Relaxed structures from a DFT study of Ru at the Σ5 (310)[001] symmetric tilt grain boundary in fcc Rh

They can include metastable forms and reference structures, such as a clean host or a free molecule. Learned potentials proposed many of the starting structures, and made any amorphous part.

A periodic cell (Rh151Ru), relaxed in r2SCAN with the first 24 atoms held:
152
Lattice="7.6012 6.0093 0 -7.6012 6.0093 0 0 0 23.541" pbc="T T T"
Rh -1.9 2.79 0.584
Rh 1.9 2.79 0.584
Rh -1.9 8.799 0.584
Rh 1.9 8.799 0.584
Rh 0 0.885 0.99
Rh -3.801 6.894 0.99
Rh 0 6.894 0.99
Rh 3.801 6.894 0.99
Rh -5.701 5.105 1.767
Rh -1.9 5.105 1.767
Rh 1.9 5.105 1.767
Rh 5.701 5.105 1.767
Rh -1.9 2.1 21.774
Rh 1.9 2.1 21.774
Rh -1.9 8.109 21.774
Rh 1.9 8.109 21.774
Rh -3.8 3.89 22.551
Rh 0 3.889 22.551
Rh 3.8 3.89 22.551
Rh 0 9.899 22.551
Rh -5.701 5.795 22.957
Rh -1.9 5.795 22.957
Rh 1.9 5.794 22.957
Rh 5.701 5.795 22.957
Rh -3.801 3.299 2.268
Rh 0.001 3.3 2.267
Rh 3.801 3.299 2.268
Rh 0 9.309 2.267
Rh -1.899 1.503 2.853
Rh 1.9 1.504 2.855
Rh -1.898 7.513 2.855
Rh 1.901 7.512 2.853
Rh -3.801 5.698 3.484
Rh 0 5.696 3.484
Rh 3.8 5.701 3.477
Rh -0.001 11.705 3.484
Rh -1.901 3.894 4.112
Rh 1.902 3.893 4.113
Rh -1.902 9.903 4.114
Rh 1.9 9.903 4.111
Rh -0.005 2.096 4.682
Rh -3.8 8.105 4.683
Rh 0.005 8.106 4.682
Rh 3.801 8.104 4.686
Rh -5.702 6.319 5.266
Rh -1.901 6.319 5.266
Rh 1.902 6.314 5.266
Rh 5.698 6.313 5.266
Rh -3.802 4.503 5.884
Rh 0 4.507 5.888
Rh 3.799 4.493 5.903
Rh -0.004 10.517 5.888
Rh -1.901 2.696 6.508
Rh 1.908 2.703 6.515
Rh -1.912 8.712 6.515
Rh 1.896 8.706 6.508
Rh 0.002 0.911 7.085
Rh -3.805 6.928 7.09
Rh -0.008 6.92 7.085
Rh 3.797 6.92 7.084
Rh -5.704 5.123 7.661
Rh -1.902 5.123 7.66
Rh 1.909 5.111 7.663
Rh 5.687 5.11 7.663
Rh -3.803 3.316 8.289
Rh -0.007 3.317 8.289
Ru 3.798 3.319 8.305
Rh 0.002 9.326 8.289
Rh 1.907 1.512 8.909
Rh -1.915 7.52 8.909
Rh 1.897 7.51 8.918
Rh 5.695 7.51 8.918
Rh -3.804 5.71 9.506
Rh 0.001 5.716 9.505
Rh 3.798 5.703 9.498
Rh -0.008 11.725 9.506
Rh -1.903 3.912 10.004
Rh 1.905 3.908 10.001
Rh -1.911 9.917 10.002
Rh 1.896 9.921 10.004
Rh -0.002 2.118 10.776
Rh -3.803 8.146 10.752
Rh -0.002 8.126 10.777
Rh 3.798 8.145 10.791
Rh -5.703 6.232 11.184
Rh -1.905 6.231 11.185
Rh 1.899 6.229 11.187
Rh 5.695 6.229 11.187
Rh -1.902 3.213 12.355
Rh 1.897 3.208 12.356
Rh -1.905 9.217 12.356
Rh 1.894 9.223 12.355
Rh -3.808 5.117 12.752
Rh -0.005 5.114 12.752
Rh 3.794 5.115 12.759
Rh -0.009 11.123 12.752
Rh -5.706 6.904 13.539
Rh -1.906 6.904 13.539
Rh 1.896 6.906 13.539
Rh 5.695 6.906 13.539
Rh -0.004 2.703 14.038
Rh -3.805 8.713 14.041
Rh -0.004 8.712 14.039
Rh 3.797 8.712 14.037
Rh -1.905 4.499 14.622
Rh 1.895 4.499 14.622
Rh -1.905 10.508 14.622
Rh 1.895 10.508 14.622
Rh -0.004 0.305 15.252
Rh -3.804 6.313 15.252
Rh -0.003 6.314 15.252
Rh 3.797 6.314 15.253
Rh -1.902 2.11 15.882
Rh 1.899 2.11 15.881
Rh -1.901 8.119 15.881
Rh 1.899 8.12 15.882
Rh -3.803 3.906 16.456
Rh -0.002 3.906 16.456
Rh 3.798 3.907 16.457
Rh -0.002 9.915 16.456
Rh -5.705 5.697 17.033
Rh -1.904 5.697 17.033
Rh 1.897 5.697 17.033
Rh 5.697 5.697 17.034
Rh -0.003 1.498 17.656
Rh -3.803 7.507 17.655
Rh -0.002 7.507 17.656
Rh 3.798 7.508 17.656
Rh -1.902 3.308 18.278
Rh 1.899 3.308 18.278
Rh -1.902 9.317 18.278
Rh 1.899 9.317 18.278
Rh -3.803 5.099 18.855
Rh -0.003 5.099 18.855
Rh 3.798 5.099 18.855
Rh -0.003 11.108 18.855
Rh -5.705 6.895 19.43
Rh -1.904 6.895 19.43
Rh 1.897 6.895 19.43
Rh 5.697 6.895 19.43
Rh -0.002 2.691 20.059
Rh -3.803 8.7 20.059
Rh -0.002 8.7 20.059
Rh 3.799 8.7 20.059
Rh -5.701 4.507 20.688
Rh -1.901 4.507 20.688
Rh 1.9 4.507 20.688
Rh 5.7 4.507 20.688
Rh -0.001 0.293 21.273
Rh -3.801 6.302 21.273
Rh -0.001 6.302 21.273
Rh 3.8 6.303 21.274

A periodic cell (Rh151Ru), relaxed in r2SCAN with the first 24 atoms held:
152
Lattice="7.6012 6.0093 0 -7.6012 6.0093 0 0 0 23.541" pbc="T T T"
Rh -1.9 2.79 0.584
Rh 1.9 2.79 0.584
Rh -1.9 8.799 0.584
Rh 1.9 8.799 0.584
Rh 0 0.885 0.99
Rh -3.801 6.894 0.99
Rh 0 6.894 0.99
Rh 3.801 6.894 0.99
Rh -5.701 5.105 1.767
Rh -1.9 5.105 1.767
Rh 1.9 5.105 1.767
Rh 5.701 5.105 1.767
Rh -1.9 2.1 21.774
Rh 1.9 2.1 21.774
Rh -1.9 8.109 21.774
Rh 1.9 8.109 21.774
Rh -3.8 3.89 22.551
Rh 0 3.889 22.551
Rh 3.8 3.89 22.551
Rh 0 9.899 22.551
Rh -5.701 5.795 22.957
Rh -1.9 5.795 22.957
Rh 1.9 5.794 22.957
Rh 5.701 5.795 22.957
Rh -3.801 3.299 2.268
Rh 0 3.299 2.268
Rh 3.8 3.299 2.268
Rh 0.001 9.308 2.268
Rh -1.899 1.504 2.854
Rh 1.902 1.504 2.854
Rh -1.899 7.514 2.855
Rh 1.901 7.513 2.854
Rh -3.801 5.698 3.483
Rh -0.001 5.699 3.484
Rh 3.799 5.699 3.483
Rh 0 11.708 3.483
Rh -1.901 3.894 4.112
Rh 1.899 3.894 4.113
Rh -1.901 9.907 4.11
Rh 1.9 9.903 4.113
Rh 0.001 2.098 4.688
Rh -3.8 8.107 4.689
Rh -0.001 8.107 4.689
Rh 3.8 8.108 4.688
Rh -5.7 6.317 5.265
Rh -1.901 6.318 5.267
Rh 1.898 6.317 5.265
Rh 5.7 6.319 5.264
Rh -3.802 4.509 5.89
Rh -0.002 4.509 5.89
Rh 3.8 4.507 5.885
Rh -0.003 10.516 5.885
Rh -1.903 2.7 6.51
Rh 1.899 2.697 6.512
Rh -1.903 8.71 6.506
Rh 1.896 8.707 6.512
Rh -0.003 0.908 7.086
Rh -3.803 6.918 7.091
Rh -0.004 6.917 7.091
Rh 3.796 6.918 7.086
Rh -5.708 5.12 7.658
Rh -1.903 5.121 7.66
Rh 1.902 5.12 7.658
Rh 5.698 5.116 7.66
Rh -3.803 3.317 8.291
Rh -0.004 3.317 8.291
Rh 3.798 3.315 8.294
Rh -0.003 9.324 8.294
Rh 1.899 1.502 8.921
Rh -1.905 7.503 8.948
Rh 1.892 7.512 8.921
Rh 5.696 7.505 8.912
Rh -3.795 5.717 9.534
Rh -0.014 5.717 9.534
Rh 3.797 5.715 9.502
Rh -0.004 11.725 9.502
Rh -1.904 3.926 10.014
Rh 1.889 3.915 10.004
Rh -1.904 9.922 10.009
Rh 1.904 9.925 10.004
Rh -0.007 2.124 10.777
Rh -3.787 8.11 10.805
Rh -0.019 8.11 10.805
Rh 3.802 8.133 10.777
Rh -5.719 6.231 11.191
Ru -1.904 6.232 11.172
Rh 1.911 6.231 11.191
Rh 5.697 6.228 11.188
Rh -1.904 3.201 12.359
Rh 1.898 3.212 12.352
Rh -1.904 9.236 12.36
Rh 1.896 9.222 12.352
Rh -3.789 5.121 12.712
Rh -0.025 5.12 12.711
Rh 3.792 5.116 12.761
Rh -0.005 11.126 12.761
Rh -5.703 6.906 13.541
Rh -1.906 6.895 13.504
Rh 1.892 6.906 13.541
Rh 5.696 6.902 13.543
Rh -0.001 2.701 14.037
Rh -3.803 8.711 14.037
Rh -0.006 8.711 14.037
Rh 3.793 8.711 14.038
Rh -1.905 4.496 14.617
Rh 1.894 4.498 14.622
Rh -1.905 10.508 14.629
Rh 1.897 10.507 14.622
Rh -3.801 6.314 15.246
Rh -0.006 6.314 15.245
Rh -0.001 0.304 15.253
Rh 3.796 6.313 15.253
Rh -1.901 2.112 15.88
Rh 1.901 2.11 15.88
Rh -1.901 8.119 15.881
Rh 1.897 8.119 15.88
Rh -3.802 3.906 16.453
Rh -0.002 3.906 16.453
Rh 3.799 3.907 16.456
Rh -0.002 9.916 16.456
Rh -5.702 5.697 17.032
Rh -1.904 5.697 17.028
Rh 1.895 5.697 17.032
Rh 5.697 5.699 17.035
Rh -0.002 1.498 17.655
Rh -3.802 7.506 17.653
Rh -0.004 7.506 17.653
Rh 3.797 7.508 17.655
Rh -1.902 3.308 18.277
Rh 1.899 3.308 18.277
Rh -1.902 9.319 18.276
Rh 1.899 9.317 18.277
Rh -3.803 5.099 18.854
Rh -0.003 5.099 18.854
Rh 3.796 5.1 18.854
Rh -0.001 11.11 18.854
Rh -5.704 6.895 19.43
Rh -1.904 6.895 19.428
Rh 1.896 6.895 19.43
Rh 5.697 6.896 19.43
Rh -0.002 2.691 20.059
Rh -3.803 8.7 20.058
Rh -0.001 8.7 20.058
Rh 3.799 8.7 20.059
Rh -5.701 4.507 20.688
Rh -1.901 4.507 20.687
Rh 1.9 4.507 20.687
Rh 5.701 4.506 20.684
Rh -0.001 0.293 21.273
Rh -3.801 6.303 21.273
Rh -0.001 6.302 21.272
Rh 3.8 6.302 21.273

A periodic cell (Rh151Ru), relaxed in r2SCAN with the first 24 atoms held:
152
Lattice="7.6012 6.0093 0 -7.6012 6.0093 0 0 0 23.541" pbc="T T T"
Rh -1.9 2.79 0.584
Rh 1.9 2.79 0.584
Rh -1.9 8.799 0.584
Rh 1.9 8.799 0.584
Rh 0 0.885 0.99
Rh -3.801 6.894 0.99
Rh 0 6.894 0.99
Rh 3.801 6.894 0.99
Rh -5.701 5.105 1.767
Rh -1.9 5.105 1.767
Rh 1.9 5.105 1.767
Rh 5.701 5.105 1.767
Rh -1.9 2.1 21.774
Rh 1.9 2.1 21.774
Rh -1.9 8.109 21.774
Rh 1.9 8.109 21.774
Rh -3.8 3.89 22.551
Rh 0 3.889 22.551
Rh 3.8 3.89 22.551
Rh 0 9.899 22.551
Rh -5.701 5.795 22.957
Rh -1.9 5.795 22.957
Rh 1.9 5.794 22.957
Rh 5.701 5.795 22.957
Rh -3.801 3.298 2.267
Rh 0 3.298 2.267
Rh 3.801 3.297 2.267
Rh 0 9.307 2.267
Rh -1.899 1.504 2.855
Rh -5.7 7.511 2.854
Rh -1.899 7.511 2.854
Rh 1.902 7.511 2.854
Rh -3.802 5.695 3.483
Rh 0 5.695 3.483
Rh 3.8 5.694 3.483
Rh -0.001 11.704 3.483
Rh -1.901 3.893 4.112
Rh 1.901 3.89 4.111
Rh -1.901 9.9 4.112
Rh 1.899 9.899 4.111
Rh -0.002 2.093 4.684
Rh -3.801 8.104 4.689
Rh 0.001 8.104 4.689
Rh 3.803 8.102 4.684
Rh -5.703 6.312 5.265
Rh -1.901 6.313 5.264
Rh 1.9 6.312 5.266
Rh 5.7 6.313 5.262
Rh -3.804 4.502 5.887
Rh 0 4.502 5.886
Rh 3.799 4.501 5.888
Rh -0.002 10.511 5.888
Rh -1.903 2.688 6.507
Rh 1.895 2.691 6.503
Rh -1.903 8.699 6.503
Rh 1.901 8.7 6.504
Rh -0.002 0.9 7.087
Rh -3.807 6.912 7.086
Rh -0.001 6.911 7.085
Rh 3.795 6.909 7.088
Rh -5.706 5.111 7.663
Rh -1.903 5.108 7.655
Rh 1.9 5.111 7.663
Rh 5.698 5.113 7.674
Rh -3.805 3.308 8.289
Rh -0.001 3.308 8.288
Rh 3.819 3.314 8.309
Rh -0.024 9.323 8.308
Rh -5.699 7.509 8.917
Rh -1.905 7.506 8.924
Rh 1.89 7.509 8.917
Rh 5.697 7.503 8.92
Rh -3.805 5.708 9.501
Rh -0.003 5.708 9.502
Rh 3.807 5.696 9.514
Rh -0.013 11.705 9.514
Rh -1.903 3.899 9.999
Rh 1.891 3.902 10.007
Ru -1.903 9.897 9.986
Rh 1.902 9.91 10.007
Rh -0.003 2.106 10.783
Rh -3.786 8.133 10.784
Rh -0.019 8.134 10.784
Rh 3.799 8.116 10.784
Rh -5.706 6.22 11.185
Rh -1.904 6.214 11.185
Rh 1.899 6.22 11.185
Rh 5.697 6.203 11.188
Rh -1.904 9.261 12.339
Rh -1.904 3.221 12.353
Rh 1.896 3.216 12.354
Rh 1.897 9.226 12.354
Rh -3.809 5.124 12.756
Rh -0.005 5.124 12.756
Rh 3.784 5.13 12.767
Rh 0.002 11.139 12.766
Rh -5.703 6.914 13.537
Rh -1.905 6.924 13.527
Rh 1.892 6.914 13.537
Rh 5.696 6.915 13.538
Rh -0.004 2.712 14.037
Rh -3.801 8.723 14.033
Rh -0.007 8.723 14.033
Rh 3.797 8.722 14.037
Rh -1.905 4.509 14.621
Rh 1.894 4.507 14.623
Rh 5.696 4.512 14.625
Rh 1.897 10.516 14.623
Rh -3.801 6.324 15.249
Rh -0.006 6.324 15.248
Rh -0.001 0.313 15.252
Rh 3.796 6.323 15.252
Rh -1.902 2.119 15.88
Rh 1.9 2.118 15.88
Rh -1.902 8.128 15.878
Rh 1.898 8.127 15.88
Rh -3.802 3.913 16.455
Rh -0.003 3.913 16.455
Rh 3.799 3.913 16.455
Rh -0.003 9.922 16.455
Rh -5.703 5.704 17.032
Rh -1.904 5.704 17.032
Rh 1.895 5.704 17.032
Rh 5.697 5.705 17.034
Rh -0.002 1.504 17.655
Rh -3.803 7.513 17.654
Rh -0.003 7.513 17.654
Rh 3.797 7.513 17.655
Rh -1.902 3.313 18.278
Rh 1.899 3.313 18.277
Rh -1.902 9.322 18.277
Rh 1.899 9.322 18.277
Rh -3.803 5.103 18.854
Rh -0.003 5.103 18.854
Rh 3.797 5.104 18.854
Rh -0.002 11.113 18.854
Rh -5.704 6.899 19.429
Rh -1.904 6.899 19.429
Rh 1.896 6.898 19.429
Rh 5.697 6.899 19.429
Rh -0.002 2.694 20.059
Rh -3.803 8.703 20.058
Rh -0.002 8.703 20.058
Rh 3.799 8.703 20.059
Rh -5.701 4.508 20.688
Rh -1.901 4.509 20.688
Rh 1.9 4.508 20.687
Rh 5.7 4.509 20.687
Rh -0.001 0.295 21.273
Rh -3.801 6.304 21.273
Rh -0.001 6.304 21.273
Rh 3.8 6.304 21.273

A periodic cell (Rh151Ru), relaxed in r2SCAN with the first 24 atoms held:
152
Lattice="7.6012 6.0093 0 -7.6012 6.0093 0 0 0 23.541" pbc="T T T"
Rh -1.9 2.79 0.584
Rh 1.9 2.79 0.584
Rh -1.9 8.799 0.584
Rh 1.9 8.799 0.584
Rh 0 0.885 0.99
Rh -3.801 6.894 0.99
Rh 0 6.894 0.99
Rh 3.801 6.894 0.99
Rh -5.701 5.105 1.767
Rh -1.9 5.105 1.767
Rh 1.9 5.105 1.767
Rh 5.701 5.105 1.767
Rh -1.9 2.1 21.774
Rh 1.9 2.1 21.774
Rh -1.9 8.109 21.774
Rh 1.9 8.109 21.774
Rh -3.8 3.89 22.551
Rh 0 3.889 22.551
Rh 3.8 3.89 22.551
Rh 0 9.899 22.551
Rh -5.701 5.795 22.957
Rh -1.9 5.795 22.957
Rh 1.9 5.794 22.957
Rh 5.701 5.795 22.957
Rh -3.801 3.302 2.264
Rh -0.001 3.299 2.269
Rh 3.801 3.299 2.267
Rh 0.001 9.308 2.269
Rh -1.901 1.504 2.856
Rh 1.901 1.504 2.854
Rh -1.898 7.514 2.854
Rh 1.903 7.513 2.856
Rh -3.801 5.699 3.482
Rh 0.001 5.7 3.483
Rh 3.8 5.7 3.484
Rh -0.002 11.709 3.483
Rh -1.902 3.894 4.111
Rh 1.899 3.896 4.113
Rh -1.9 9.905 4.112
Rh 1.901 9.904 4.111
Rh -0.001 2.099 4.688
Rh -3.8 8.108 4.688
Rh 0.001 8.108 4.689
Rh 3.801 8.111 4.686
Rh -5.703 6.319 5.263
Rh -1.9 6.319 5.264
Rh 1.902 6.319 5.267
Rh 5.698 6.319 5.267
Rh -3.802 4.508 5.886
Rh -0.005 4.509 5.884
Rh 3.799 4.509 5.883
Rh 0.001 10.518 5.884
Rh -1.903 2.7 6.509
Rh 1.898 2.702 6.509
Rh -1.903 8.711 6.509
Rh 1.898 8.709 6.509
Rh -0.003 0.912 7.088
Rh -3.804 6.913 7.081
Rh -0.004 6.921 7.088
Rh 3.797 6.908 7.115
Rh -5.707 5.124 7.663
Rh -1.9 5.124 7.662
Rh 1.904 5.128 7.668
Rh 5.691 5.128 7.668
Rh -3.804 3.327 8.288
Rh 0.005 3.326 8.291
Rh 3.797 3.334 8.29
Rh -0.011 9.336 8.291
Rh 1.899 1.51 8.918
Rh -1.907 7.519 8.918
Rh 1.901 7.508 8.918
Rh 5.691 7.508 8.919
Rh -3.804 5.72 9.504
Rh -0.004 5.718 9.51
Ru 3.797 5.74 9.511
Rh -0.003 11.728 9.51
Rh -1.901 3.914 10.005
Rh 1.919 3.924 10.006
Rh -1.927 9.933 10.006
Rh 1.894 9.923 10.005
Rh -0.007 2.119 10.778
Rh -3.803 8.133 10.784
Rh 0.002 8.129 10.777
Rh 3.798 8.123 10.761
Rh -5.704 6.232 11.188
Rh -1.904 6.232 11.188
Rh 1.903 6.237 11.185
Rh 5.691 6.237 11.185
Rh -1.905 3.202 12.353
Rh 1.895 3.203 12.354
Rh -1.902 9.213 12.354
Rh 1.898 9.211 12.353
Rh 3.794 5.106 12.741
Rh -0.008 11.116 12.75
Rh -3.807 5.108 12.751
Rh -0.005 5.108 12.75
Rh -5.707 6.899 13.541
Rh -1.905 6.899 13.542
Rh 1.896 6.898 13.542
Rh 5.695 6.898 13.542
Rh -0.004 2.696 14.038
Rh -3.804 8.706 14.037
Rh -0.004 8.705 14.039
Rh 3.797 8.707 14.04
Rh -1.904 4.493 14.621
Rh 1.896 4.493 14.62
Rh -1.906 10.502 14.62
Rh 1.895 10.502 14.621
Rh -0.003 0.299 15.252
Rh -3.804 6.309 15.252
Rh -0.003 6.308 15.252
Rh 3.797 6.309 15.252
Rh -1.901 2.106 15.882
Rh 1.899 2.106 15.881
Rh -1.901 8.115 15.881
Rh 1.899 8.116 15.882
Rh -3.803 3.902 16.456
Rh -0.002 3.902 16.456
Rh 3.799 3.902 16.455
Rh -0.002 9.911 16.456
Rh -5.704 5.693 17.033
Rh -1.904 5.693 17.033
Rh 1.897 5.693 17.032
Rh 5.698 5.693 17.032
Rh -0.002 1.494 17.655
Rh -3.803 7.504 17.655
Rh -0.003 7.504 17.655
Rh 3.798 7.504 17.656
Rh -1.902 3.305 18.278
Rh 1.899 3.305 18.278
Rh -1.902 9.314 18.278
Rh 1.899 9.315 18.278
Rh -3.803 5.097 18.855
Rh -0.003 5.097 18.855
Rh 3.798 5.096 18.854
Rh -0.003 11.106 18.855
Rh -5.705 6.893 19.43
Rh -1.904 6.893 19.43
Rh 1.897 6.893 19.43
Rh 5.697 6.893 19.43
Rh -0.002 2.689 20.058
Rh -3.803 8.698 20.059
Rh -0.002 8.698 20.059
Rh 3.799 8.698 20.058
Rh -1.901 4.505 20.688
Rh 1.9 4.505 20.688
Rh -1.901 10.515 20.688
Rh 1.9 10.515 20.688
Rh -0.001 0.292 21.273
Rh -3.801 6.302 21.273
Rh -0.001 6.301 21.273
Rh 3.8 6.301 21.273

A periodic cell (Rh151Ru), relaxed in r2SCAN with the first 24 atoms held:
152
Lattice="7.6012 6.0093 0 -7.6012 6.0093 0 0 0 23.541" pbc="T T T"
Rh -1.9 2.79 0.584
Rh 1.9 2.79 0.584
Rh -1.9 8.799 0.584
Rh 1.9 8.799 0.584
Rh 0 0.885 0.99
Rh -3.801 6.894 0.99
Rh 0 6.894 0.99
Rh 3.801 6.894 0.99
Rh -5.701 5.105 1.767
Rh -1.9 5.105 1.767
Rh 1.9 5.105 1.767
Rh 5.701 5.105 1.767
Rh -1.9 2.1 21.774
Rh 1.9 2.1 21.774
Rh -1.9 8.109 21.774
Rh 1.9 8.109 21.774
Rh -3.8 3.89 22.551
Rh 0 3.889 22.551
Rh 3.8 3.89 22.551
Rh 0 9.899 22.551
Rh -5.701 5.795 22.957
Rh -1.9 5.795 22.957
Rh 1.9 5.794 22.957
Rh 5.701 5.795 22.957
Rh -3.801 3.297 2.268
Rh 0 3.297 2.268
Rh 3.801 3.298 2.267
Rh 0 9.307 2.267
Rh -1.899 1.503 2.854
Rh -5.699 7.512 2.854
Rh -1.899 7.512 2.853
Rh 1.901 7.511 2.853
Rh -3.802 5.696 3.484
Rh 0 5.696 3.483
Rh 3.8 5.694 3.482
Rh -0.001 11.704 3.483
Rh -1.901 3.891 4.112
Rh 1.901 3.89 4.112
Rh -1.901 9.902 4.108
Rh 1.899 9.899 4.112
Rh 0 2.095 4.688
Rh -3.8 8.103 4.688
Rh 0 8.103 4.688
Rh 3.801 8.104 4.687
Rh -5.706 6.312 5.259
Rh -1.901 6.311 5.259
Rh 1.904 6.312 5.26
Rh 5.7 6.31 5.263
Rh -3.802 4.504 5.887
Rh -0.002 4.504 5.887
Rh 3.799 4.5 5.889
Rh -0.002 10.509 5.889
Rh -1.903 2.69 6.507
Rh 1.899 2.692 6.509
Rh -1.903 8.693 6.518
Rh 1.897 8.702 6.509
Rh -0.003 0.9 7.085
Rh -3.793 6.916 7.093
Rh -0.014 6.916 7.093
Rh 3.796 6.909 7.085
Rh -5.7 5.118 7.659
Rh -1.904 5.127 7.665
Rh 1.893 5.118 7.659
Rh 5.698 5.116 7.66
Rh -3.805 3.311 8.289
Rh -0.001 3.311 8.289
Rh 3.808 3.297 8.294
Rh -0.013 9.307 8.294
Rh 1.888 1.494 8.918
Ru -1.904 7.5 8.928
Rh 1.903 7.503 8.918
Rh 5.697 7.504 8.919
Rh -3.795 5.721 9.493
Rh -0.012 5.72 9.494
Rh 3.798 5.704 9.504
Rh -0.005 11.713 9.504
Rh -1.904 3.899 10.002
Rh 1.904 3.897 10.002
Rh -1.903 9.902 9.994
Rh 1.89 9.906 10.002
Rh -0.001 2.114 10.786
Rh -3.792 8.103 10.769
Rh -0.014 8.103 10.77
Rh 3.796 8.123 10.786
Rh -5.704 6.215 11.184
Rh -1.904 6.216 11.183
Rh 1.896 6.215 11.184
Rh 5.697 6.221 11.188
Rh -1.904 3.22 12.355
Rh 1.894 3.223 12.355
Rh -1.904 9.23 12.351
Rh 1.899 9.232 12.355
Rh -3.804 5.127 12.758
Rh -0.01 5.128 12.757
Rh 3.793 5.123 12.759
Rh -0.006 11.132 12.759
Rh -5.706 6.915 13.535
Rh -1.906 6.916 13.536
Rh 1.896 6.915 13.535
Rh 5.696 6.915 13.538
Rh -0.004 2.711 14.038
Rh -3.806 8.721 14.035
Rh -0.003 8.721 14.035
Rh 3.797 8.72 14.038
Rh -1.905 4.507 14.623
Rh 1.895 4.508 14.624
Rh 5.696 4.505 14.624
Rh 1.896 10.517 14.624
Rh -0.003 0.312 15.251
Rh -3.804 6.322 15.251
Rh -0.004 6.322 15.251
Rh 3.797 6.322 15.251
Rh -1.902 2.117 15.881
Rh 1.899 2.117 15.88
Rh -1.901 8.127 15.881
Rh 1.899 8.126 15.88
Rh -3.803 3.912 16.456
Rh -0.002 3.913 16.456
Rh 3.798 3.912 16.455
Rh -0.002 9.921 16.456
Rh -5.704 5.703 17.033
Rh -1.904 5.703 17.032
Rh 1.896 5.703 17.032
Rh 5.697 5.703 17.032
Rh -0.002 1.503 17.655
Rh -3.803 7.512 17.655
Rh -0.003 7.512 17.655
Rh 3.798 7.512 17.655
Rh -1.902 3.312 18.278
Rh 1.899 3.312 18.278
Rh -1.902 9.322 18.278
Rh 1.899 9.322 18.278
Rh -3.803 5.103 18.855
Rh -0.003 5.103 18.855
Rh 3.798 5.103 18.855
Rh -0.003 11.112 18.855
Rh -5.704 6.898 19.43
Rh -1.904 6.898 19.43
Rh 1.896 6.898 19.43
Rh 5.697 6.898 19.43
Rh -0.002 2.693 20.059
Rh -3.803 8.703 20.059
Rh -0.002 8.703 20.059
Rh 3.799 8.703 20.059
Rh -5.701 4.508 20.688
Rh -1.901 4.508 20.688
Rh 1.9 4.508 20.687
Rh 5.701 4.508 20.688
Rh -0.001 0.295 21.273
Rh -3.801 6.304 21.273
Rh -0.001 6.304 21.273
Rh 3.8 6.304 21.273
